Relaxed structures from a DFT study of Sn on Ru's site at the coherent twin boundary on (10-11) in Ru (P63/mmc)

They can include metastable forms and reference structures, such as a clean host or a free molecule. Learned potentials proposed many of the starting structures, and made any amorphous part.

A guest at one site (Ru251Sn), relaxed in r2SCAN:
252
Lattice="0 -9.7272 0 9.465 4.8636 0 0 0 37.0777" pbc="T T T"
Ru 0.002 -4.65 0.806
Ru 5.406 -4.65 0.806
Ru 8.108 -4.655 0.798
Ru 2.704 -4.567 0.808
Ru 1.323 0.153 0.786
Ru 4.085 0.153 0.786
Ru 6.766 0.208 0.798
Sn 2.704 -7.263 1.144
Ru 1.34 -2.404 1.148
Ru 4.068 -2.404 1.148
Ru 6.767 -2.409 1.148
Ru 9.405 -2.399 1.135
Ru 5.468 2.465 1.135
Ru 8.106 2.455 1.148
Ru 6.766 -5.76 2.86
Ru 1.323 -5.72 2.908
Ru 4.085 -5.72 2.908
Ru 0.002 -0.92 2.854
Ru 2.704 -0.904 2.854
Ru 5.407 -0.92 2.854
Ru 8.107 -0.896 2.86
Ru 2.704 -3.53 3.202
Ru 5.418 -3.513 3.211
Ru 8.121 -3.523 3.202
Ru 6.752 1.341 3.202
Ru 9.456 1.351 3.211
Ru 1.332 -8.413 3.258
Ru 4.077 1.314 3.258
Ru 2.704 -6.896 4.93
Ru 5.41 -6.898 4.938
Ru 1.351 -2.038 4.933
Ru 4.058 -2.038 4.933
Ru 6.764 -2.036 4.934
Ru 9.464 -2.034 4.938
Ru 8.109 2.828 4.934
Ru 0 -9.512 5.243
Ru 2.704 0.198 5.242
Ru 5.409 0.215 5.243
Ru 6.76 -4.657 5.253
Ru 1.349 -4.643 5.268
Ru 4.06 -4.643 5.268
Ru 8.114 0.207 5.253
Ru 2.704 -3.17 6.95
Ru 1.352 -8.025 6.954
Ru 5.41 -3.164 6.952
Ru 8.11 -3.168 6.952
Ru 4.057 1.702 6.954
Ru 6.764 1.696 6.952
Ru 9.463 1.7 6.952
Ru 2.704 -5.755 7.334
Ru 5.411 -5.742 7.343
Ru 1.35 -0.873 7.347
Ru 4.058 -0.873 7.347
Ru 6.762 -0.878 7.344
Ru 9.462 -0.879 7.343
Ru 8.112 3.986 7.344
Ru 0.001 -9.178 9.225
Ru 1.353 -6.939 9.228
Ru 4.056 -6.939 9.228
Ru 1.353 -4.314 9.229
Ru 4.056 -4.314 9.229
Ru 6.76 -4.314 9.227
Ru 0 -2.073 9.226
Ru 2.704 -2.073 9.224
Ru 5.409 -2.073 9.226
Ru 8.113 -2.076 9.227
Ru 2.704 0.548 9.223
Ru 5.408 0.549 9.225
Ru 8.113 0.549 9.227
Ru 6.761 2.787 9.227
Ru 0 -5.745 11.112
Ru 2.704 -5.743 11.109
Ru 5.409 -5.745 11.112
Ru 1.353 -0.882 11.113
Ru 4.056 -0.882 11.113
Ru 6.761 -0.882 11.112
Ru 8.112 3.981 11.112
Ru 1.352 -8.031 11.503
Ru 0.001 -3.168 11.5
Ru 2.704 -3.166 11.5
Ru 5.408 -3.168 11.5
Ru 8.113 -3.167 11.502
Ru 4.057 1.696 11.503
Ru 6.76 1.696 11.502
Ru 0 -9.522 13.199
Ru 1.352 -4.659 13.2
Ru 4.056 -4.659 13.2
Ru 6.76 -4.659 13.199
Ru 2.704 0.206 13.198
Ru 5.409 0.206 13.199
Ru 8.113 0.205 13.199
Ru 0 -6.905 13.52
Ru 2.704 -6.905 13.519
Ru 5.408 -6.905 13.52
Ru 1.352 -2.041 13.52
Ru 4.057 -2.041 13.52
Ru 6.761 -2.041 13.52
Ru 8.113 2.822 13.52
Ru 1.352 -8.391 15.239
Ru 0 -3.528 15.239
Ru 2.704 -3.528 15.238
Ru 5.408 -3.528 15.239
Ru 8.113 -3.528 15.239
Ru 4.057 1.336 15.239
Ru 6.761 1.336 15.239
Ru 1.352 -5.77 15.585
Ru 4.057 -5.77 15.585
Ru 6.761 -5.77 15.585
Ru 0 -0.906 15.585
Ru 2.704 -0.906 15.584
Ru 5.408 -0.906 15.585
Ru 8.113 -0.906 15.585
Ru 0 -7.265 17.29
Ru 2.704 -7.265 17.29
Ru 1.352 -2.402 17.291
Ru 4.057 -2.402 17.291
Ru 6.761 -2.402 17.29
Ru 5.408 2.462 17.29
Ru 8.113 2.462 17.29
Ru 0 -4.647 17.631
Ru 2.704 -4.646 17.631
Ru 5.409 -4.647 17.631
Ru 8.113 -4.647 17.631
Ru 1.352 0.217 17.631
Ru 4.056 0.217 17.631
Ru 6.761 0.217 17.631
Ru 1.352 -6.138 19.343
Ru 4.057 -6.138 19.343
Ru 6.761 -6.138 19.343
Ru 0 -1.274 19.343
Ru 2.704 -1.274 19.343
Ru 5.408 -1.274 19.343
Ru 8.113 -1.274 19.343
Ru 0 -8.382 19.684
Ru 1.352 -3.518 19.684
Ru 4.056 -3.518 19.684
Ru 6.761 -3.519 19.684
Ru 2.704 1.345 19.684
Ru 5.408 1.345 19.684
Ru 8.113 1.345 19.684
Ru 0 -5.014 21.389
Ru 2.704 -5.014 21.389
Ru 5.409 -5.014 21.389
Ru 8.113 -5.014 21.389
Ru 1.352 -0.151 21.39
Ru 4.056 -0.151 21.39
Ru 6.761 -0.15 21.389
Ru 1.352 -7.256 21.736
Ru 4.056 -7.256 21.736
Ru 0 -2.393 21.736
Ru 2.704 -2.393 21.735
Ru 5.409 -2.393 21.736
Ru 8.113 -2.393 21.736
Ru 6.761 2.471 21.736
Ru 0 -8.743 23.455
Ru 1.352 -3.879 23.455
Ru 4.056 -3.879 23.455
Ru 6.761 -3.879 23.455
Ru 2.704 0.985 23.455
Ru 5.409 0.984 23.455
Ru 8.113 0.985 23.455
Ru 0 -6.126 23.775
Ru 2.704 -6.126 23.775
Ru 5.409 -6.126 23.775
Ru 1.352 -1.262 23.776
Ru 4.056 -1.262 23.776
Ru 6.761 -1.262 23.775
Ru 8.113 3.602 23.775
Ru 1.353 -7.616 25.473
Ru 4.056 -7.616 25.473
Ru -0.001 -2.753 25.472
Ru 2.704 -2.752 25.473
Ru 5.409 -2.753 25.472
Ru 8.113 -2.753 25.473
Ru 6.76 2.111 25.473
Ru 1.352 -5.038 25.863
Ru 4.056 -5.038 25.863
Ru 6.761 -5.038 25.863
Ru 0 -0.176 25.864
Ru 2.704 -0.175 25.863
Ru 5.408 -0.176 25.864
Ru 8.112 -0.175 25.863
Ru 1.352 -8.709 27.748
Ru 2.704 -6.468 27.747
Ru 5.41 -6.469 27.75
Ru 0 -3.845 27.748
Ru 2.704 -3.846 27.747
Ru 5.408 -3.845 27.748
Ru 8.112 -3.845 27.747
Ru 1.353 -1.606 27.747
Ru 4.056 -1.606 27.747
Ru 6.761 -1.605 27.747
Ru 9.464 -1.606 27.75
Ru 4.057 1.018 27.748
Ru 6.761 1.018 27.747
Ru 8.113 3.258 27.747
Ru 1.352 -5.041 29.632
Ru 4.057 -5.041 29.632
Ru 6.761 -5.041 29.632
Ru 0 -0.175 29.634
Ru 2.704 -0.179 29.632
Ru 5.408 -0.175 29.634
Ru 8.112 -0.177 29.632
Ru 1.351 -7.618 30.023
Ru 4.057 -7.618 30.023
Ru 0.001 -2.757 30.025
Ru 2.704 -2.758 30.022
Ru 5.408 -2.757 30.025
Ru 8.112 -2.752 30.02
Ru 6.761 2.112 30.02
Ru 2.704 -6.131 31.721
Ru 5.411 -6.127 31.72
Ru 1.352 -1.268 31.717
Ru 4.056 -1.268 31.717
Ru 6.762 -1.267 31.722
Ru 9.463 -1.264 31.72
Ru 8.111 3.597 31.722
Ru 1.35 -3.886 32.037
Ru 4.058 -3.886 32.037
Ru 6.76 -3.881 32.041
Ru 9.462 -3.884 32.04
Ru 2.704 0.985 32.042
Ru 5.412 0.98 32.04
Ru 8.113 0.983 32.041
Ru 1.348 -7.27 33.753
Ru 4.061 -7.27 33.753
Ru 2.704 -2.398 33.761
Ru 5.411 -2.393 33.764
Ru 8.111 -2.398 33.762
Ru 6.763 2.466 33.762
Ru 9.462 2.47 33.764
Ru 0.009 -5.024 34.113
Ru 2.704 -5.011 34.122
Ru 5.4 -5.024 34.113
Ru 8.115 -5.015 34.108
Ru 1.34 -0.167 34.096
Ru 4.068 -0.167 34.096
Ru 6.758 -0.151 34.108
Ru 0.001 -8.391 35.82
Ru 1.347 -3.517 35.823
Ru 4.061 -3.517 35.823
Ru 6.762 -3.525 35.819
Ru 2.704 1.297 35.755
Ru 5.407 1.336 35.82
Ru 8.111 1.338 35.819
Ru 1.315 -6.124 36.117
Ru 4.094 -6.124 36.117
Ru 5.417 -1.287 36.149
Ru 9.457 3.577 36.149
Ru 6.756 -6.146 36.16
Ru 2.704 -1.271 36.166
Ru 8.118 -1.282 36.16

A guest at one site (Ru251Sn), relaxed in r2SCAN:
252
Lattice="0 -9.7272 0 9.465 4.8636 0 0 0 37.0777" pbc="T T T"
Ru 8.055 -4.652 0.813
Ru 2.716 -4.647 0.801
Ru 5.415 -4.642 0.802
Sn 1.352 0.213 0.804
Ru 4.115 0.212 0.813
Ru 6.754 0.222 0.802
Ru 9.453 0.217 0.801
Ru 1.352 -2.482 1.141
Ru 4.054 -2.401 1.144
Ru 8.115 2.463 1.144
Ru 2.733 -7.204 1.163
Ru 6.757 -2.395 1.151
Ru 9.436 -2.34 1.163
Ru 5.413 2.469 1.151
Ru 1.352 -5.775 2.853
Ru 4.064 -5.76 2.871
Ru 6.764 -5.764 2.86
Ru 2.742 -0.924 2.905
Ru 5.405 -0.9 2.86
Ru 8.105 -0.896 2.871
Ru 9.427 3.94 2.905
Ru 2.709 -3.532 3.204
Ru 5.41 -3.522 3.207
Ru 8.114 -3.522 3.207
Ru 4.055 1.342 3.207
Ru 6.759 1.341 3.207
Ru 9.46 1.332 3.204
Ru 1.352 -8.346 3.271
Ru 2.717 -6.89 4.945
Ru 5.404 -6.905 4.931
Ru 1.352 -2.048 4.919
Ru 4.046 -2.033 4.926
Ru 6.765 -2.042 4.931
Ru 9.452 -2.027 4.945
Ru 8.123 2.83 4.926
Ru 4.059 -4.659 5.249
Ru 8.11 0.204 5.249
Ru 1.352 -4.656 5.253
Ru 6.758 -4.656 5.252
Ru 9.462 -4.646 5.26
Ru 2.707 0.217 5.26
Ru 5.411 0.207 5.252
Ru 1.352 -8.032 6.95
Ru 2.706 -3.163 6.955
Ru 5.408 -3.168 6.951
Ru 8.109 -3.167 6.952
Ru 4.06 1.697 6.952
Ru 6.762 1.695 6.951
Ru 9.463 1.7 6.955
Ru 0 -5.74 7.345
Ru 2.704 -5.74 7.345
Ru 5.41 -5.744 7.34
Ru 1.352 -0.879 7.343
Ru 4.059 -0.884 7.341
Ru 6.759 -0.88 7.34
Ru 8.11 3.98 7.341
Ru 0.001 -9.178 9.227
Ru 1.352 -6.937 9.225
Ru 4.056 -6.939 9.226
Ru 1.352 -4.312 9.229
Ru 4.056 -4.313 9.222
Ru 6.761 -4.316 9.23
Ru 0 -2.074 9.227
Ru 2.705 -2.074 9.227
Ru 5.411 -2.075 9.226
Ru 8.113 -2.075 9.226
Ru 2.704 0.549 9.227
Ru 5.409 0.547 9.23
Ru 8.113 0.55 9.222
Ru 6.758 2.789 9.226
Ru 0 -5.746 11.113
Ru 2.704 -5.746 11.113
Ru 5.409 -5.747 11.112
Ru 1.352 -0.882 11.111
Ru 4.057 -0.88 11.11
Ru 6.761 -0.883 11.112
Ru 8.112 3.983 11.11
Ru 1.352 -8.031 11.5
Ru 0 -3.168 11.501
Ru 2.704 -3.168 11.501
Ru 5.408 -3.169 11.501
Ru 8.113 -3.167 11.501
Ru 4.057 1.697 11.501
Ru 6.761 1.694 11.501
Ru 0 -9.522 13.199
Ru 1.352 -4.658 13.199
Ru 4.056 -4.658 13.198
Ru 6.76 -4.659 13.199
Ru 2.705 0.205 13.199
Ru 5.409 0.205 13.199
Ru 8.113 0.206 13.198
Ru 0 -6.905 13.519
Ru 2.704 -6.905 13.519
Ru 5.409 -6.905 13.519
Ru 1.352 -2.041 13.519
Ru 4.057 -2.041 13.519
Ru 6.761 -2.041 13.519
Ru 8.113 2.823 13.519
Ru 1.352 -8.392 15.238
Ru 0 -3.528 15.238
Ru 2.704 -3.528 15.238
Ru 5.409 -3.528 15.239
Ru 8.113 -3.527 15.238
Ru 4.056 1.336 15.238
Ru 6.761 1.336 15.239
Ru 1.352 -5.77 15.585
Ru 4.057 -5.77 15.585
Ru 6.761 -5.77 15.585
Ru 0 -0.906 15.585
Ru 2.704 -0.906 15.585
Ru 5.409 -0.906 15.585
Ru 8.113 -0.906 15.585
Ru 0 -7.266 17.29
Ru 2.704 -7.266 17.29
Ru 1.352 -2.402 17.29
Ru 4.056 -2.402 17.29
Ru 6.761 -2.402 17.29
Ru 5.409 2.461 17.29
Ru 8.113 2.462 17.29
Ru 0 -4.647 17.631
Ru 2.704 -4.647 17.631
Ru 5.408 -4.647 17.631
Ru 8.113 -4.646 17.631
Ru 1.352 0.217 17.631
Ru 4.056 0.217 17.631
Ru 6.761 0.217 17.631
Ru 1.352 -6.137 19.343
Ru 4.056 -6.137 19.343
Ru 6.761 -6.138 19.343
Ru 0 -1.274 19.343
Ru 2.704 -1.274 19.343
Ru 5.409 -1.274 19.343
Ru 8.113 -1.274 19.343
Ru 0 -8.382 19.684
Ru 1.352 -3.518 19.684
Ru 4.056 -3.519 19.684
Ru 6.761 -3.518 19.684
Ru 2.704 1.345 19.684
Ru 5.409 1.345 19.684
Ru 8.113 1.345 19.684
Ru 0 -5.014 21.389
Ru 2.704 -5.014 21.389
Ru 5.409 -5.014 21.389
Ru 8.113 -5.014 21.389
Ru 1.352 -0.151 21.39
Ru 4.056 -0.15 21.389
Ru 6.761 -0.151 21.389
Ru 1.352 -7.256 21.736
Ru 4.056 -7.256 21.736
Ru 0 -2.393 21.735
Ru 2.704 -2.393 21.735
Ru 5.409 -2.393 21.735
Ru 8.113 -2.393 21.736
Ru 6.761 2.471 21.735
Ru 0 -8.743 23.455
Ru 1.352 -3.879 23.455
Ru 4.056 -3.879 23.455
Ru 6.761 -3.879 23.454
Ru 2.704 0.984 23.455
Ru 5.409 0.984 23.454
Ru 8.113 0.985 23.455
Ru 0 -6.125 23.775
Ru 2.704 -6.125 23.775
Ru 5.408 -6.125 23.775
Ru 1.352 -1.262 23.775
Ru 4.056 -1.262 23.775
Ru 6.761 -1.262 23.775
Ru 8.113 3.601 23.775
Ru 1.352 -7.616 25.473
Ru 4.056 -7.617 25.473
Ru 0 -2.753 25.473
Ru 2.704 -2.753 25.473
Ru 5.409 -2.752 25.473
Ru 8.113 -2.753 25.473
Ru 6.761 2.111 25.473
Ru 1.352 -5.038 25.863
Ru 4.056 -5.039 25.863
Ru 6.76 -5.039 25.862
Ru 0 -0.175 25.862
Ru 2.704 -0.175 25.862
Ru 5.409 -0.175 25.862
Ru 8.113 -0.175 25.863
Ru 1.352 -8.709 27.748
Ru 2.705 -6.469 27.749
Ru 5.409 -6.469 27.747
Ru 0.001 -3.845 27.747
Ru 2.704 -3.845 27.747
Ru 5.408 -3.845 27.747
Ru 8.113 -3.846 27.748
Ru 1.352 -1.604 27.748
Ru 4.056 -1.606 27.745
Ru 6.761 -1.605 27.747
Ru 9.464 -1.606 27.749
Ru 4.057 1.017 27.748
Ru 6.761 1.018 27.747
Ru 8.114 3.257 27.745
Ru 1.352 -5.041 29.634
Ru 4.056 -5.042 29.633
Ru 6.761 -5.039 29.631
Ru 0 -0.176 29.632
Ru 2.704 -0.176 29.632
Ru 5.408 -0.175 29.631
Ru 8.113 -0.178 29.633
Ru 1.352 -7.617 30.023
Ru 4.056 -7.619 30.023
Ru 0.001 -2.754 30.023
Ru 2.704 -2.754 30.023
Ru 5.41 -2.756 30.022
Ru 8.113 -2.755 30.023
Ru 6.759 2.108 30.022
Ru 2.706 -6.133 31.716
Ru 5.408 -6.129 31.718
Ru 1.352 -1.26 31.726
Ru 4.059 -1.268 31.72
Ru 6.761 -1.266 31.718
Ru 9.463 -1.269 31.716
Ru 8.11 3.596 31.72
Ru 1.352 -3.879 32.042
Ru 4.057 -3.885 32.039
Ru 6.759 -3.882 32.04
Ru 9.464 -3.888 32.039
Ru 2.705 0.976 32.039
Ru 5.411 0.982 32.04
Ru 8.112 0.978 32.039
Ru 2.707 -2.407 33.745
Ru 9.462 2.456 33.745
Ru 1.352 -7.25 33.771
Ru 4.055 -7.269 33.771
Ru 5.407 -2.397 33.76
Ru 8.114 -2.405 33.771
Ru 6.762 2.467 33.76
Ru 2.706 -5.018 34.108
Ru 5.412 -5.021 34.106
Ru 8.112 -5.023 34.102
Ru 1.352 -0.162 34.11
Ru 4.058 -0.159 34.102
Ru 6.757 -0.158 34.106
Ru 9.463 -0.155 34.108
Ru 1.352 -3.52 35.826
Ru 4.066 -3.535 35.816
Ru 6.77 -3.525 35.824
Ru 9.443 -3.5 35.768
Ru 5.399 1.338 35.824
Ru 8.103 1.329 35.816
Ru 2.726 1.364 35.768
Ru 2.733 -1.329 36.114
Ru 9.436 3.535 36.114
Ru 6.754 -6.15 36.16
Ru 1.352 -6.142 36.166
Ru 4.055 -6.126 36.167
Ru 5.415 -1.287 36.16
Ru 8.114 -1.262 36.167
